Relaxed structures from a DFT study of these cases:
- an In dangling bond (backed by two P and one O) near the interface of Al2O3 on In-terminated InP(001)
- an In dangling bond (backed by two P and one O) with added H near the interface of Al2O3 on In-terminated InP(001)

They can include metastable forms and reference structures, such as a clean host or a free molecule. Learned potentials proposed many of the starting structures, and made any amorphous part.

A periodic cell (Al58H3In56O98P48, net moment 1 μB), relaxed in r2SCAN:
263
Lattice="11.8136 0 0 0 11.8136 0 0.3338 0.4991 31.6408" pbc="T T T"
In 6.456 5.721 -0.003
In 0.511 0.14 0.068
In 8.987 3.054 0.136
O 7.892 10.856 0.104
In 2.762 3.314 0.214
In 11.502 6.301 0.159
In 6.063 0.047 0.417
In 8.926 9.238 0.903
In 2.941 9.09 1
P 4.518 4.766 1.539
P 7.41 1.786 1.691
P 10.285 4.652 1.687
P 1.547 1.724 1.816
P 1.356 7.413 1.836
P 7.314 7.497 1.759
P 10.646 10.789 1.854
P 4.553 10.649 2.035
In 5.898 3.289 3.132
In 8.962 0.317 3.192
In 11.824 3.209 3.176
In 3.066 6.083 3.211
In 8.848 6.103 3.244
In 0.048 9.116 3.305
In 2.977 0.342 3.381
In 5.98 9.001 3.363
P 4.548 1.792 4.735
P 10.365 1.787 4.735
P 1.545 4.634 4.678
P 7.381 4.653 4.733
P 10.362 7.591 4.708
P 7.503 10.583 4.68
P 4.421 7.598 4.778
P 1.553 10.568 4.783
In 6 0.237 6.17
In 11.838 0.259 6.176
In 3.01 3.202 6.203
In 8.889 3.22 6.22
In 0.073 6.133 6.16
In 5.946 6.142 6.222
In 8.929 9.1 6.196
In 3.009 9.118 6.271
P 1.523 1.719 7.652
P 7.448 1.708 7.691
P 4.469 4.673 7.698
P 10.402 4.683 7.673
P 1.515 7.615 7.684
P 7.431 7.641 7.674
P 4.507 10.611 7.692
P 10.392 10.581 7.676
In 5.982 3.216 9.143
In 8.928 6.169 9.14
In 8.931 0.24 9.17
In 2.982 0.261 9.172
In 11.882 3.193 9.157
In 3.005 6.16 9.162
In 5.964 9.115 9.165
In 11.848 9.091 9.153
P 4.534 1.724 10.637
P 10.414 1.711 10.644
P 1.499 4.725 10.632
P 7.457 4.693 10.625
P 4.505 7.606 10.637
P 1.506 10.56 10.631
P 7.455 10.571 10.644
H 2.093 1.733 10.655
P 10.391 7.62 10.653
In 6.013 0.252 12.126
In 2.944 3.192 12.066
In 8.944 3.219 12.089
In 5.985 6.142 12.14
In 2.972 9.055 12.063
In 8.911 9.083 12.125
In 11.879 0.235 12.152
In 11.854 6.158 12.163
P 4.465 10.543 13.473
P 1.492 1.783 13.624
P 7.474 1.778 13.573
P 4.468 4.642 13.562
P 10.399 4.649 13.64
P 1.519 7.645 13.634
P 7.493 7.585 13.642
P 10.354 10.56 13.617
In 3.038 0.246 14.914
In 3.003 6.11 15.043
In 5.989 9.169 14.968
In 8.921 0.3 15.073
In 5.935 3.183 15.065
In 11.764 9.035 15.125
In 11.831 3.197 15.199
In 8.948 6.078 15.177
P 4.638 1.474 16.45
P 4.608 7.581 16.436
P 1.414 10.739 16.372
P 7.279 10.768 16.465
P 7.42 4.573 16.639
P 1.564 4.704 16.599
P 10.398 1.646 16.677
P 10.489 7.45 16.744
In 2.969 9.113 17.449
In 8.814 9.121 17.546
In 3.034 2.928 17.654
In 6.316 6.432 17.965
In 0.325 0.415 18.19
In 8.826 2.987 18.178
O 1.48 7.952 18.356
In 6.029 0.343 18.459
In 0.47 6.161 18.467
O 7.286 8.11 18.602
O 1.492 2.022 18.781
O 7.757 1.397 19.147
O 4.419 3.306 19.154
H 9.584 4.071 19.294
O 2.648 10.149 19.304
O 8.593 10.244 19.361
O 3.331 5.975 19.665
Al 1.283 8.999 19.741
O 4.287 0.672 19.753
O 5.601 10.239 19.805
O 0.663 4.585 19.911
Al 7.111 9.294 19.921
Al 4.558 4.813 19.995
O 6.034 5.817 19.966
O 11.384 9.334 19.981
O 11.515 11.778 20.114
Al 1.081 2.907 20.238
Al 10.068 10.656 20.328
Al 3.945 10.836 20.321
O 11.691 6.935 20.624
Al 4.339 2.22 20.742
Al 7.919 1.409 20.959
O 11.365 2.46 21.001
O 6.207 2.166 21.124
Al 3.035 6.792 21.142
O 2.225 8.316 21.092
O 2.555 2.917 21.225
O 9.486 0.445 21.337
Al 0.393 5.483 21.398
O 7.114 8.229 21.384
Al 6.153 6.709 21.537
Al 10.923 8.329 21.493
O 4.707 4.006 21.584
O 9.529 9.542 21.608
O 8.485 3.052 21.698
Al 11.33 0.796 21.808
O 3.145 10.631 21.986
Al 10.211 3.248 22.132
Al 6.645 3.666 22.123
O 2.059 5.633 22.134
O 4.489 6.893 22.136
O 7.254 11.94 22.136
O 4.226 1.157 22.341
O 10.87 4.878 22.401
O 1.199 0.891 22.549
Al 3.017 4.059 22.589
O 6.866 5.431 22.553
O 9.817 7.378 22.628
Al 2.118 9.24 22.621
Al 8.426 8.563 22.679
O 0.297 9.05 22.671
Al 5.901 1.056 22.809
Al 8.901 11.511 23.012
Al 2.81 12.112 22.999
O 10.796 11.459 23.219
O 10.924 2.283 23.442
O 6.435 2.667 23.573
Al 10.185 6.012 23.648
O 1.559 3.709 23.762
O 2.837 8.088 23.785
O 4.097 4.727 23.874
O 8.494 9.976 23.861
Al 0.987 2.023 23.958
Al 3.768 6.545 23.976
O 7.563 7.698 24.021
Al 11.725 10.213 23.977
O 8.755 1.111 24.154
O 1.743 10.323 24.233
Al 7.156 6.013 24.252
O 8.868 5.186 24.446
O 2.739 1.21 24.545
O 6.082 0.423 24.582
O 11.663 6.347 24.592
Al 7.253 1.733 24.805
Al 1.125 5.088 24.868
O 5.271 6.838 24.851
Al 10.226 1.628 25.096
Al 8.128 8.948 25.291
Al 2.356 8.963 25.251
O 12.013 1.414 25.413
Al 4.983 4.517 25.384
O 6.719 4.749 25.419
O 2.56 5.941 25.385
O 10.949 9.554 25.41
O 6.318 9.559 25.579
O 9.399 7.582 25.756
Al 8.451 4.124 25.898
Al 11.318 7.754 25.872
O 10.149 3.31 25.976
Al 5.368 8.157 26.047
Al 3.647 1.369 26.061
O 4.568 2.934 26.13
Al 6.037 11.232 26.052
O 7.758 2.494 26.253
O 1.2 8.304 26.383
O 3.689 8.736 26.363
O 9.683 0.459 26.486
O 0.995 4.263 26.451
O 4.522 11.788 26.743
O 8.546 9.719 26.897
Al 10.225 10.512 26.882
Al 0.714 0.961 26.996
O 4.461 5.301 27.002
Al 2.581 5.069 27.141
Al 11.365 3.578 27.24
O 11.057 6.52 27.196
Al 9.292 6.636 27.238
O 6.528 7.445 27.239
O 12.029 11.159 27.235
O 2.353 1.422 27.309
O 8.607 5.04 27.439
O 6.896 12.076 27.401
Al 8.382 1.281 27.591
Al 2.562 8.068 27.747
Al 4.782 3.623 27.892
O 11.505 1.982 28.045
O 1.893 6.407 28.108
Al 5.524 6.312 28.257
Al 7.626 8.854 28.253
O 3.04 3.776 28.37
O 10.778 9.418 28.416
O 4.123 7.526 28.538
Al 5.354 12.139 28.529
O 4.859 2.051 28.621
O 6.126 4.612 28.642
Al 12.053 6.121 28.557
O 6.053 9.68 28.614
O 8.812 7.469 28.66
O 8.536 2.67 28.765
O 11.639 4.418 28.821
Al 0.382 10.352 28.769
Al 3.04 1.902 28.939
Al 7.856 4.249 28.908
O 1.972 9.507 28.854
O 9.193 12.116 29.031
O 3.658 11.929 29.337
Al 10.641 1.211 29.42
Al 5.144 8.544 29.562
Al 9.985 8.395 29.676
O 11.445 7.105 29.803
O 8.445 9.537 29.766
O 6.101 7.087 29.918
O 11.778 11.7 29.896
Al 2.995 10.487 29.971
Al 8.026 11.207 29.993
O 6.424 12.015 30.012
O 1.723 2.145 30.147
Al 0.554 3.489 30.172
O 8.111 4.839 30.608
O 10.9 2.475 30.726
O 4.148 9.359 30.712
H 4.287 2.997 30.869
O 1.272 4.74 31.187
O 10.366 8.45 31.427
O 2.097 10.829 31.435

A periodic cell (Al58H3In56O98P48, charge +1), relaxed in r2SCAN:
263
Lattice="11.8136 0 0 0 11.8136 0 0.3338 0.4991 31.6408" pbc="T T T"
In 0.518 0.14 0.052
In 8.988 3.037 0.115
In 11.52 6.282 0.142
O 7.891 10.858 0.096
In 2.762 3.303 0.184
In 6.062 0.048 0.404
In 8.925 9.232 0.869
In 2.946 9.086 0.991
P 4.521 4.758 1.524
P 7.415 1.778 1.685
P 10.293 4.638 1.669
P 1.553 1.724 1.804
P 1.362 7.406 1.828
P 7.321 7.492 1.75
P 10.646 10.782 1.835
P 4.56 10.644 2.028
In 5.896 3.281 3.107
In 8.969 0.307 3.174
In 11.82 3.195 3.154
In 3.081 6.081 3.186
In 8.871 6.102 3.21
In 5.992 8.998 3.345
In 0.046 9.11 3.277
In 2.988 0.348 3.355
P 4.55 1.791 4.731
P 10.372 1.775 4.732
P 1.551 4.627 4.652
P 7.41 4.637 4.694
P 10.371 7.586 4.7
P 7.512 10.579 4.675
P 4.432 7.591 4.768
P 1.546 10.582 4.751
In 0.082 6.11 6.123
In 6.012 0.239 6.151
In 11.842 0.251 6.171
In 2.983 3.187 6.174
In 8.889 3.206 6.202
In 6.005 6.138 6.16
In 8.939 9.096 6.183
In 3.018 9.154 6.208
P 4.534 4.623 7.639
P 1.503 7.648 7.645
P 1.53 1.708 7.668
P 7.449 1.704 7.69
P 10.395 4.691 7.655
P 7.439 7.638 7.669
P 4.52 10.604 7.675
P 10.401 10.568 7.675
In 3.373 6.471 8.82
In 3.016 0.247 9.15
In 11.776 3.115 9.1
In 8.933 6.172 9.14
In 8.92 0.218 9.157
In 5.998 3.184 9.183
In 11.861 9.114 9.182
In 6.01 9.152 9.157
H 1.953 5.433 10.015
P 4.486 1.727 10.632
P 7.468 4.692 10.623
P 1.514 10.604 10.63
P 10.375 1.679 10.661
P 10.397 7.621 10.655
P 4.546 7.654 10.674
P 7.458 10.584 10.663
P 1.276 4.492 10.842
In 5.981 0.268 12.12
In 8.923 3.208 12.109
In 2.939 9.082 12.076
In 8.913 9.086 12.137
In 11.855 0.224 12.175
In 3.045 3.165 12.159
In 6.023 6.133 12.155
In 11.754 6.177 12.27
P 4.46 10.541 13.474
P 1.492 1.776 13.611
P 7.452 1.769 13.581
P 4.492 4.676 13.595
P 1.511 7.644 13.64
P 10.349 10.555 13.634
P 10.345 4.625 13.697
P 7.498 7.591 13.655
In 3.028 0.239 14.925
In 5.989 9.178 14.978
In 8.911 0.302 15.088
In 5.939 3.178 15.097
In 2.996 6.123 15.073
In 11.836 3.187 15.22
In 8.918 6.078 15.228
In 11.758 9.035 15.153
P 4.607 7.593 16.443
P 1.41 10.74 16.381
P 4.629 1.467 16.454
P 7.276 10.77 16.475
P 1.562 4.702 16.607
P 10.397 1.639 16.685
P 7.402 4.571 16.674
P 10.485 7.449 16.76
In 2.971 9.121 17.464
In 8.814 9.125 17.564
In 3.034 2.925 17.668
In 6.3 6.441 17.985
In 0.325 0.409 18.209
In 8.832 2.985 18.2
O 1.474 7.959 18.352
In 6.026 0.344 18.48
In 0.478 6.163 18.491
O 7.278 8.119 18.606
O 1.485 2.025 18.781
O 7.76 1.395 19.151
O 4.423 3.309 19.154
H 9.603 4.083 19.29
O 2.639 10.157 19.308
O 8.586 10.252 19.368
O 3.327 5.977 19.664
Al 1.275 9.001 19.745
O 4.278 0.677 19.75
O 5.597 10.249 19.805
O 0.663 4.584 19.917
Al 7.105 9.3 19.932
Al 4.554 4.814 20.002
O 6.028 5.82 19.975
O 11.374 9.332 19.975
O 11.516 11.776 20.126
Al 1.078 2.904 20.245
Al 10.064 10.66 20.338
Al 3.937 10.842 20.328
O 11.694 6.934 20.623
Al 4.337 2.22 20.75
Al 7.917 1.407 20.967
O 11.358 2.46 20.997
O 6.205 2.163 21.124
Al 3.033 6.792 21.145
O 2.223 8.317 21.089
O 2.554 2.916 21.226
O 9.483 0.444 21.342
Al 0.392 5.482 21.406
O 7.108 8.232 21.389
Al 6.151 6.71 21.548
Al 10.918 8.328 21.493
O 4.705 4.002 21.587
O 9.524 9.54 21.61
O 8.482 3.052 21.696
Al 11.324 0.802 21.824
O 3.142 10.628 21.986
Al 10.207 3.249 22.132
Al 6.643 3.664 22.126
O 2.059 5.632 22.135
O 4.485 6.892 22.138
O 7.25 11.935 22.137
O 4.224 1.15 22.34
O 10.867 4.877 22.403
O 1.199 0.891 22.55
Al 3.014 4.058 22.593
O 6.864 5.429 22.555
O 9.814 7.376 22.625
Al 2.116 9.237 22.621
Al 8.424 8.562 22.684
O 0.295 9.052 22.666
Al 5.898 1.051 22.815
Al 8.896 11.509 23.019
Al 2.807 12.106 23.003
O 10.791 11.458 23.226
O 10.923 2.273 23.433
O 6.431 2.663 23.574
Al 10.183 6.013 23.651
O 1.556 3.709 23.762
O 2.834 8.085 23.785
O 4.096 4.724 23.875
O 8.492 9.974 23.866
Al 0.991 2.022 23.96
Al 3.766 6.543 23.98
O 7.561 7.695 24.023
Al 11.725 10.211 23.977
O 8.749 1.112 24.155
O 1.744 10.323 24.23
Al 7.155 6.01 24.254
O 8.868 5.183 24.446
O 2.74 1.209 24.546
O 6.079 0.421 24.585
O 11.665 6.348 24.589
Al 7.248 1.733 24.81
Al 1.125 5.089 24.869
O 5.272 6.833 24.852
Al 10.226 1.622 25.093
Al 8.128 8.944 25.294
Al 2.357 8.963 25.251
O 12.013 1.416 25.413
Al 4.985 4.513 25.383
O 6.72 4.744 25.42
O 2.561 5.939 25.386
O 10.95 9.55 25.409
O 6.321 9.556 25.582
O 9.4 7.579 25.754
Al 8.453 4.12 25.895
Al 11.32 7.753 25.87
O 10.149 3.305 25.97
Al 5.371 8.153 26.047
Al 3.65 1.366 26.06
O 4.57 2.93 26.13
Al 6.038 11.228 26.053
O 7.757 2.492 26.259
O 1.202 8.303 26.383
O 3.692 8.734 26.361
O 9.685 0.456 26.484
O 0.996 4.262 26.451
O 4.524 11.786 26.747
O 8.551 9.713 26.902
Al 10.227 10.509 26.881
Al 0.717 0.958 26.992
O 4.464 5.298 27.002
Al 2.584 5.066 27.138
Al 11.365 3.574 27.234
O 11.059 6.516 27.189
Al 9.294 6.63 27.234
O 6.533 7.442 27.239
O 12.03 11.156 27.231
O 2.356 1.419 27.308
O 8.612 5.034 27.437
O 6.898 12.072 27.401
Al 8.384 1.277 27.589
Al 2.566 8.065 27.744
Al 4.785 3.622 27.891
O 11.511 1.981 28.045
O 1.9 6.404 28.106
Al 5.527 6.308 28.253
Al 7.635 8.844 28.257
O 3.042 3.773 28.372
O 10.783 9.413 28.415
Al 12.058 6.116 28.545
O 4.129 7.525 28.535
Al 5.354 12.141 28.524
O 4.862 2.051 28.623
O 6.131 4.609 28.642
O 6.07 9.676 28.626
O 8.819 7.46 28.66
O 8.548 2.663 28.771
O 11.636 4.416 28.816
Al 0.387 10.347 28.762
Al 3.044 1.899 28.933
Al 7.86 4.243 28.901
O 1.977 9.504 28.853
O 9.194 12.106 29.025
O 3.66 11.929 29.338
Al 10.64 1.205 29.411
Al 5.15 8.54 29.561
Al 9.998 8.384 29.672
O 11.458 7.101 29.794
O 8.457 9.526 29.778
O 6.105 7.082 29.918
O 11.783 11.697 29.89
Al 2.999 10.485 29.965
Al 8.023 11.197 29.982
O 6.424 12.015 30.006
O 1.734 2.149 30.153
Al 0.554 3.485 30.16
O 8.116 4.832 30.604
O 10.908 2.465 30.724
O 4.153 9.358 30.71
H 4.313 2.987 30.874
O 1.273 4.736 31.178
O 10.375 8.427 31.428
O 2.103 10.827 31.434
In 6.799 6.213 31.627

A periodic cell (Al58H3In56O98P48, net moment 1 μB), relaxed in r2SCAN:
263
Lattice="11.8136 0 0 0 11.8136 0 0.3338 0.4991 31.6408" pbc="T T T"
In 0.513 0.137 0.058
In 8.993 3.046 0.12
O 7.886 10.852 0.102
In 2.766 3.299 0.2
In 11.504 6.294 0.154
In 6.055 0.047 0.405
In 8.925 9.232 0.89
In 2.94 9.084 0.994
P 4.521 4.764 1.509
P 7.405 1.788 1.669
P 10.285 4.646 1.679
P 7.318 7.491 1.75
P 1.546 1.718 1.81
P 1.351 7.41 1.827
P 10.649 10.786 1.835
P 4.552 10.643 2.027
In 5.898 3.297 3.104
In 8.95 0.308 3.151
In 11.826 3.208 3.16
In 3.056 6.057 3.173
In 8.851 6.1 3.233
In 5.987 8.997 3.344
In 0.043 9.115 3.29
In 2.97 0.33 3.366
P 4.546 1.792 4.705
P 10.337 1.792 4.699
P 1.546 4.628 4.667
P 7.379 4.649 4.72
P 4.43 7.562 4.733
P 10.363 7.589 4.699
P 7.512 10.578 4.658
P 1.547 10.562 4.781
In 6.016 0.256 6.121
In 11.788 0.261 6.126
In 0.074 6.128 6.146
In 3.029 3.204 6.175
In 8.885 3.222 6.21
In 5.952 6.137 6.212
In 3.011 9.053 6.21
In 8.926 9.095 6.183
P 1.466 1.763 7.609
P 4.558 10.55 7.616
P 7.443 1.704 7.682
P 4.469 4.669 7.691
P 10.395 4.69 7.661
P 1.513 7.604 7.681
P 7.431 7.64 7.667
P 10.387 10.577 7.668
In 2.585 11.638 8.718
In 6.034 3.262 9.119
In 8.925 6.171 9.132
In 8.919 0.23 9.162
In 11.833 3.205 9.168
In 2.995 6.141 9.161
In 5.969 9.088 9.182
In 11.817 9.06 9.154
H 3.888 1.055 10.034
P 10.388 1.711 10.642
P 1.498 4.694 10.636
P 7.473 4.713 10.637
P 4.495 7.592 10.633
P 7.449 10.568 10.646
P 10.38 7.606 10.663
P 1.461 10.543 10.669
P 4.676 1.922 10.842
In 8.947 3.232 12.108
In 2.986 9.044 12.073
In 8.914 9.087 12.14
In 6.075 0.234 12.201
In 11.827 0.248 12.174
In 2.941 3.288 12.178
In 5.994 6.159 12.152
In 11.862 6.152 12.174
P 4.466 10.545 13.478
P 1.489 1.78 13.604
P 7.503 1.794 13.618
P 4.496 4.691 13.619
P 1.521 7.649 13.641
P 10.346 10.561 13.642
P 10.406 4.654 13.652
P 7.495 7.594 13.653
In 3.036 0.253 14.919
In 5.996 9.179 14.987
In 8.934 0.303 15.119
In 5.941 3.186 15.104
In 2.998 6.135 15.085
In 11.761 9.031 15.143
In 11.845 3.203 15.21
In 8.953 6.086 15.192
P 1.417 10.741 16.373
P 4.633 1.474 16.459
P 4.614 7.599 16.458
P 7.274 10.78 16.488
P 1.563 4.71 16.618
P 10.421 1.654 16.698
P 7.432 4.58 16.657
P 10.488 7.454 16.763
In 2.967 9.121 17.469
In 8.816 9.134 17.559
In 3.036 2.934 17.662
In 6.321 6.438 17.978
In 0.341 0.407 18.21
In 8.844 2.997 18.199
O 1.48 7.946 18.365
In 6.031 0.35 18.479
In 0.435 6.164 18.478
O 7.288 8.117 18.612
O 1.501 2.022 18.793
O 7.773 1.405 19.156
O 4.428 3.302 19.16
H 9.609 4.093 19.3
O 2.63 10.158 19.318
O 8.588 10.25 19.379
O 3.354 5.977 19.67
O 4.283 0.669 19.765
Al 1.277 8.99 19.752
O 5.589 10.227 19.826
O 0.679 4.589 19.926
Al 7.105 9.297 19.934
Al 4.573 4.809 20
O 6.051 5.811 19.977
O 11.376 9.328 19.985
O 11.524 11.771 20.131
Al 1.088 2.909 20.247
Al 10.07 10.658 20.338
Al 3.939 10.833 20.331
O 11.699 6.94 20.644
Al 4.341 2.217 20.75
Al 7.928 1.408 20.965
O 11.37 2.459 21.003
O 6.212 2.159 21.13
Al 3.048 6.792 21.143
O 2.233 8.315 21.098
O 2.562 2.916 21.234
O 9.493 0.447 21.347
Al 0.406 5.486 21.41
O 7.12 8.228 21.394
Al 6.161 6.707 21.545
Al 10.923 8.332 21.504
O 4.717 4.003 21.59
O 9.533 9.551 21.626
O 8.49 3.053 21.701
Al 11.334 0.797 21.819
O 3.147 10.629 21.997
Al 10.217 3.249 22.133
Al 6.649 3.664 22.126
O 2.074 5.636 22.143
O 4.498 6.895 22.143
O 7.26 11.935 22.138
O 4.231 1.157 22.349
O 10.878 4.878 22.407
O 1.205 0.891 22.555
Al 3.025 4.058 22.594
O 6.872 5.428 22.559
O 9.817 7.379 22.636
Al 2.122 9.238 22.627
Al 8.427 8.563 22.689
O 0.302 9.054 22.676
Al 5.908 1.053 22.809
Al 8.906 11.505 23.017
Al 2.815 12.112 23.005
O 10.8 11.462 23.234
O 10.93 2.28 23.441
O 6.441 2.665 23.576
Al 10.191 6.011 23.651
O 1.564 3.709 23.765
O 2.841 8.086 23.792
O 4.103 4.725 23.877
O 8.494 9.975 23.873
Al 0.994 2.023 23.962
Al 3.772 6.542 23.976
O 7.563 7.694 24.029
Al 11.731 10.213 23.984
O 8.757 1.108 24.156
O 1.747 10.322 24.242
Al 7.165 6.008 24.255
O 8.875 5.182 24.448
O 2.743 1.211 24.55
O 6.086 0.42 24.582
O 11.67 6.347 24.594
Al 7.256 1.73 24.806
Al 1.131 5.087 24.872
O 5.271 6.829 24.859
Al 10.233 1.62 25.092
Al 8.129 8.943 25.297
Al 2.36 8.961 25.257
O 12.019 1.414 25.415
Al 4.989 4.522 25.387
O 6.726 4.746 25.424
O 2.566 5.936 25.391
O 10.953 9.548 25.413
O 6.319 9.554 25.582
O 9.404 7.578 25.758
Al 8.458 4.117 25.895
Al 11.323 7.751 25.874
O 10.153 3.303 25.973
Al 5.371 8.152 26.049
Al 6.039 11.228 26.049
Al 3.653 1.371 26.063
O 4.572 2.936 26.131
O 7.761 2.489 26.255
O 1.205 8.3 26.387
O 3.693 8.733 26.368
O 9.689 0.452 26.484
O 1.001 4.259 26.454
O 4.526 11.786 26.742
O 8.55 9.713 26.902
Al 10.229 10.507 26.882
Al 0.721 0.956 26.995
O 4.468 5.299 27.008
Al 2.587 5.064 27.144
Al 11.369 3.57 27.237
O 11.063 6.515 27.194
Al 9.298 6.63 27.237
O 6.534 7.442 27.239
O 12.035 11.153 27.232
O 2.359 1.42 27.311
O 8.617 5.033 27.435
O 6.9 12.07 27.397
Al 8.387 1.273 27.587
Al 2.567 8.062 27.749
Al 4.79 3.62 27.892
O 11.511 1.977 28.044
O 1.899 6.401 28.111
Al 5.531 6.307 28.258
Al 7.63 8.845 28.255
O 3.049 3.772 28.376
O 10.783 9.413 28.415
O 4.128 7.521 28.54
Al 5.358 12.134 28.522
O 4.866 2.046 28.617
O 6.137 4.606 28.641
Al 12.057 6.113 28.554
O 6.059 9.677 28.617
O 8.818 7.462 28.659
O 8.552 2.66 28.762
O 11.639 4.412 28.819
Al 0.387 10.346 28.765
Al 3.048 1.898 28.938
Al 7.868 4.24 28.899
O 1.977 9.501 28.854
O 9.195 12.104 29.027
O 3.663 11.925 29.335
Al 10.641 1.204 29.413
Al 5.149 8.54 29.562
Al 9.991 8.388 29.674
O 11.451 7.099 29.799
O 8.45 9.528 29.77
O 6.112 7.086 29.912
O 11.781 11.694 29.89
Al 3 10.484 29.967
Al 8.026 11.198 29.989
O 6.426 12.012 30.005
O 1.729 2.139 30.146
Al 0.556 3.48 30.165
O 8.133 4.836 30.591
O 10.907 2.463 30.724
O 4.153 9.356 30.711
H 4.292 2.953 30.878
O 1.276 4.729 31.182
O 10.371 8.441 31.424
O 2.101 10.827 31.431
In 6.81 6.211 31.622
